Relaxed surfaces of FeIrMg (P4/nmm)

Miller indices refer to the conventional cell with roughly a = 3.0 Å, c = 9.8 Å. A slab's termination, or an adsorbate's site, needn't be the most stable one. Unless it was free, the lattice is the bulk crystal's, which may come from another functional.

A (001) slab (4 Fe, 4 Ir and 4 Mg atoms, net moment 13.7 μB), relaxed in r2SCAN:
12
Lattice="2.9921 0 0 0 2.9921 0 0 0 32.0996" pbc="T T F"
Mg 0.748 0.748 7.203
Ir 2.244 2.244 8.816
Fe 0.748 0.748 10.261
Fe 2.244 2.244 11.723
Ir 0.748 0.748 13.16
Mg 2.244 2.244 14.824
Mg 0.748 0.748 17.275
Ir 2.244 2.244 18.94
Fe 0.748 0.748 20.376
Fe 2.244 2.244 21.838
Ir 0.748 0.748 23.283
Mg 2.244 2.244 24.896
